Relaxed structures from a DFT study of the aqueous equilibrium [SiF5(H2O)]⁻ + F⁻ ⇌ [SiF6]²⁻ + H2O

They can include metastable forms and fragments. Learned potentials proposed many of the starting structures.

A dissolved species (6 F and 1 Si atoms, charge -2, singlet), relaxed in B3LYP-D4 in a continuum of water:
7
pbc="F F F"
Si 0 0 0
F 0.329 -1.117 1.257
F -0.329 1.117 -1.257
F -1.31 -0.973 -0.522
F -1.054 0.862 1.041
F 1.309 0.973 0.522
F 1.055 -0.862 -1.041

A dissolved species with 12 outer waters (6 F, 24 H, 12 O and 1 Si atoms, charge -2, singlet), relaxed in B3LYP-D4 in a continuum of water:
43
pbc="F F F"
Si 1.183 -0.274 1.046
F 0.853 -1.485 2.206
F 1.51 0.939 -0.109
F -0.374 -0.475 0.384
F 0.583 0.912 2.121
F 2.75 -0.068 1.705
F 1.791 -1.467 -0.019
O -2.777 2.444 0.543
H -2.543 2.026 1.408
H -3.223 1.74 0.025
O -3.773 0.417 -1.142
H -3.089 0.574 -1.852
H -4.634 0.451 -1.584
O -3.337 -1.127 2.984
H -3.223 -1.367 2.027
H -4.29 -0.998 3.101
O 0 -1.116 -3.2
H 0.858 -0.647 -3.359
H -0.157 -1.633 -4.004
O -1.995 1.305 2.928
H -1.073 1.09 2.676
H -2.459 0.437 2.99
O 3.91 -0.904 -1.648
H 4.358 -0.236 -1.081
H 3.165 -1.203 -1.085
O -0.504 2.602 -1.031
H -1.258 2.568 -0.393
H 0.185 2.018 -0.656
O -1.786 0.97 -2.868
H -1.281 1.577 -2.274
H -1.183 0.201 -3.007
O 4.821 0.935 0.25
H 5.64 0.69 0.706
H 4.1 0.629 0.842
O 2.333 0.278 -3.521
H 2.977 -0.121 -2.878
H 2.742 0.17 -4.392
O 2.749 -2.478 3.912
H 2.294 -3.202 4.366
H 2.078 -2.112 3.298
O -2.799 -1.684 0.372
H -3.251 -1.004 -0.18
H -1.871 -1.37 0.393
